Relaxed structures: Cr2Ir3B5

One point defect at a time was put into Cr2Ir3B5: Ir-on-Cr antisite; Ir vacancy (4-fold site). The perfect cell has 50 atoms. Its lattice was held, and the atoms relaxed.

Cr2Ir3B5 (Imm2), relaxed in r2SCAN:
{"group": "Imm2", "cell": {"a": 2.824, "b": 15.272, "c": 4.566}, "sites": [["B", "2b", 0, 0.5, 0.6668], ["B", "4d", 0, 0.2191, 0.795], ["B", "4d", 0, 0.2205, 0.2018], ["Cr", "4d", 0, 0.3445, 0.998], ["Ir", "2a", 0, 0, 0.5125], ["Ir", "4d", 0, 0.0948, 0.0021]]}

Cr2Ir3B5 (Imm2), relaxed in PBEsol:
{"group": "Imm2", "cell": {"a": 2.81, "b": 15.269, "c": 4.534}, "sites": [["B", "2b", 0, 0.5, 0.6648], ["B", "4d", 0, 0.219, 0.794], ["B", "4d", 0, 0.2203, 0.203], ["Cr", "4d", 0, 0.345, 0.9978], ["Ir", "2a", 0, 0, 0.5139], ["Ir", "4d", 0, 0.0952, 0.0024]]}

A neutral Ir-on-Cr antisite in Cr2Ir3B5 (Imm2), 50-atom cell, relaxed in r2SCAN:
50
Lattice="5.6471 0 -4.566 4.2353 -7.6361 2.283 -4.2353 -7.6361 -2.283" pbc="T T T"
B 2.82 -7.634 -6.081
Ir 5.644 -13.824 -4.558
Cr 2.841 -10.011 -4.579
Cr 5.598 -10.016 -4.579
Cr 2.82 -5.263 -4.569
Ir -1.404 -7.639 -4.507
Ir 1.407 -7.614 -4.508
Ir 4.229 -7.633 -4.511
Ir 5.661 -1.425 -4.542
B 5.643 -11.902 -3.652
B 2.82 -11.901 -3.647
B 2.828 -3.364 -3.638
B 5.649 -3.359 -3.635
B 1.412 -10.974 -3.229
B 4.23 -10.98 -3.224
B 7.03 -10.98 -3.186
B 1.415 -4.285 -3.213
B 4.239 -4.285 -3.218
B 7.061 -4.285 -3.217
Cr 1.399 -12.904 -2.301
Cr 4.238 -12.899 -2.296
Ir -1.412 -9.084 -2.272
Ir 1.407 -9.061 -2.297
Ir 4.238 -9.063 -2.294
Ir 7.047 -9.064 -2.261
Ir -1.413 -6.197 -2.272
Ir 1.41 -6.186 -2.274
Ir 4.237 -6.181 -2.277
Ir 7.062 -6.185 -2.269
Cr 1.46 -2.38 -2.287
Cr 4.219 -2.374 -2.291
B -0.003 -7.641 -1.518
B 2.825 -7.616 -1.533
B 5.65 -7.628 -1.519
B 8.47 -7.631 -1.525
B -1.415 -11.002 -1.363
B 1.383 -10.998 -1.396
B 4.26 -10.999 -1.393
B 1.42 -4.266 -1.363
B 4.233 -4.261 -1.361
B -1.408 -4.353 -1.296
B 2.821 -12.007 -1
B -0.006 -11.923 -0.935
B 0.032 -3.342 -0.9
B 2.827 -3.345 -0.933
Ir 2.823 -10.122 -0.004
Cr 0.016 -5.269 0.001
Cr 2.823 -5.262 -0.008
Ir 1.406 -7.595 0.052
Ir 4.244 -7.594 0.052

A neutral Ir-on-Cr antisite in Cr2Ir3B5 (Imm2), 50-atom cell, relaxed in PBEsol:
50
Lattice="5.6196 0 -4.5337 4.2147 -7.6346 2.2668 -4.2147 -7.6346 -2.2668" pbc="T T T"
Ir 5.616 -13.815 -4.525
Cr 2.824 -10.001 -4.547
Cr 5.578 -10.006 -4.547
Ir -1.398 -7.637 -4.468
Ir 1.401 -7.611 -4.471
Ir 4.209 -7.63 -4.474
Cr 2.805 -5.269 -4.536
Ir 5.633 -1.431 -4.507
B 2.806 -11.902 -3.616
B 5.615 -11.903 -3.622
B 2.814 -3.361 -3.605
B 5.621 -3.356 -3.601
B 1.405 -10.971 -3.212
B 4.21 -10.976 -3.207
B 6.995 -10.979 -3.165
B 1.408 -4.286 -3.193
B 4.218 -4.286 -3.198
B 7.027 -4.286 -3.199
Cr 1.391 -12.909 -2.286
Cr 4.218 -12.903 -2.282
Ir -1.405 -9.087 -2.255
Ir 1.399 -9.066 -2.281
Ir 4.218 -9.068 -2.279
Ir -1.405 -6.188 -2.256
Ir 1.403 -6.18 -2.257
Ir 4.217 -6.175 -2.259
Ir 7.027 -6.178 -2.252
Cr 1.446 -2.372 -2.271
Cr 4.202 -2.366 -2.275
Ir 7.013 -9.069 -2.242
B -2.812 -7.631 -1.514
B -0.003 -7.638 -1.518
B 2.811 -7.615 -1.533
B 5.623 -7.626 -1.516
B 8.429 -7.63 -1.522
B 1.377 -10.996 -1.385
B 4.24 -10.996 -1.381
B -1.408 -10.997 -1.349
B -1.402 -4.348 -1.284
B 1.413 -4.268 -1.348
B 4.212 -4.264 -1.346
B 2.807 -12 -0.993
B -0.007 -11.922 -0.932
B 0.031 -3.343 -0.894
B 2.813 -3.342 -0.93
Ir 2.809 -10.107 -0.004
Cr 0.017 -5.275 0.002
Cr 2.809 -5.268 -0.009
Ir 1.4 -7.597 0.057
Ir 4.222 -7.597 0.058

A neutral Ir vacancy (4-fold site) in Cr2Ir3B5 (Imm2), 50-atom cell, relaxed in r2SCAN:
49
Lattice="5.6471 0 -4.566 4.2353 -7.6361 2.283 -4.2353 -7.6361 -2.283" pbc="T T T"
Ir 5.662 -13.84 -4.557
Cr 2.842 -10.002 -4.579
Ir 4.233 -7.591 -4.559
Cr 2.82 -5.267 -4.589
Ir -1.404 -7.645 -4.47
Ir 1.424 -7.616 -4.514
Ir 5.673 -1.434 -4.543
B 2.823 -11.908 -3.651
B 5.644 -3.37 -3.657
B 5.656 -11.918 -3.646
B 2.822 -3.381 -3.65
B 1.413 -10.979 -3.208
B 4.238 -10.991 -3.215
B 7.074 -10.992 -3.212
B 1.407 -4.309 -3.218
B 4.235 -4.298 -3.217
B 7.049 -4.302 -3.22
Cr 1.403 -12.902 -2.288
Cr 4.242 -12.904 -2.291
Ir -1.413 -9.059 -2.256
Ir 1.388 -9.07 -2.274
Ir 4.233 -9.087 -2.282
Ir 7.063 -9.084 -2.256
Ir 1.396 -6.205 -2.26
Ir 4.249 -6.2 -2.273
Ir 7.05 -6.204 -2.26
Cr 1.406 -2.372 -2.275
Cr 4.225 -2.375 -2.284
B -2.765 -7.507 -1.563
B -0.061 -7.509 -1.562
B 5.655 -7.653 -1.495
B 2.818 -7.647 -1.521
B 8.472 -7.633 -1.505
B -1.41 -11.017 -1.353
B 1.431 -11.013 -1.368
B 4.218 -11.02 -1.365
B -1.413 -4.303 -1.402
B 1.399 -4.277 -1.365
B 4.24 -4.271 -1.362
B 2.824 -11.974 -0.89
B 0.014 -11.938 -0.933
B -0.017 -3.352 -0.929
B 2.82 -3.346 -0.935
Cr 2.818 -10.061 -0.023
Cr 0.003 -10 -0.022
Ir 1.39 -7.637 0.049
Cr 0.003 -5.264 -0.023
Cr 2.824 -5.259 -0.012
Ir 4.24 -7.636 0.063

A neutral Ir vacancy (4-fold site) in Cr2Ir3B5 (Imm2), 50-atom cell, relaxed in PBEsol:
49
Lattice="5.6196 0 -4.5337 4.2147 -7.6346 2.2668 -4.2147 -7.6346 -2.2668" pbc="T T T"
Cr 2.805 -5.275 -4.554
Ir 5.632 -13.829 -4.523
Cr 2.825 -9.995 -4.547
Ir 1.424 -7.615 -4.48
Ir 4.212 -7.596 -4.521
Ir 5.646 -1.438 -4.511
Ir -1.395 -7.631 -4.421
B 2.81 -11.909 -3.618
B 5.629 -11.916 -3.615
B 2.808 -3.374 -3.618
B 5.617 -3.366 -3.626
B 1.406 -10.975 -3.189
B 4.218 -10.986 -3.196
B 7.043 -10.99 -3.192
B 1.401 -4.306 -3.199
B 4.214 -4.299 -3.199
B 7.015 -4.304 -3.199
Cr 1.395 -12.91 -2.272
Cr 4.224 -12.911 -2.275
Ir 1.378 -9.071 -2.256
Ir 4.213 -9.089 -2.262
Ir 4.228 -6.195 -2.258
Cr 1.397 -2.364 -2.261
Cr 4.209 -2.368 -2.268
Ir -1.406 -9.067 -2.236
Ir 7.029 -9.086 -2.24
Ir 1.39 -6.196 -2.246
Ir 7.016 -6.198 -2.241
B -2.738 -7.495 -1.577
B -0.075 -7.496 -1.576
B 5.629 -7.653 -1.486
B 2.803 -7.644 -1.519
B 8.43 -7.634 -1.497
B 1.426 -11.009 -1.354
B 4.196 -11.015 -1.35
B -1.407 -4.315 -1.387
B -1.404 -11.012 -1.338
B 1.392 -4.277 -1.349
B 4.219 -4.274 -1.349
B 2.81 -11.979 -0.888
B 0.013 -11.935 -0.931
B -0.02 -3.351 -0.925
B 2.806 -3.344 -0.932
Cr 2.804 -10.051 -0.022
Cr 0.005 -9.992 -0.021
Cr 0.003 -5.275 -0.021
Cr 2.81 -5.267 -0.012
Ir 1.377 -7.633 0.051
Ir 4.217 -7.634 0.069
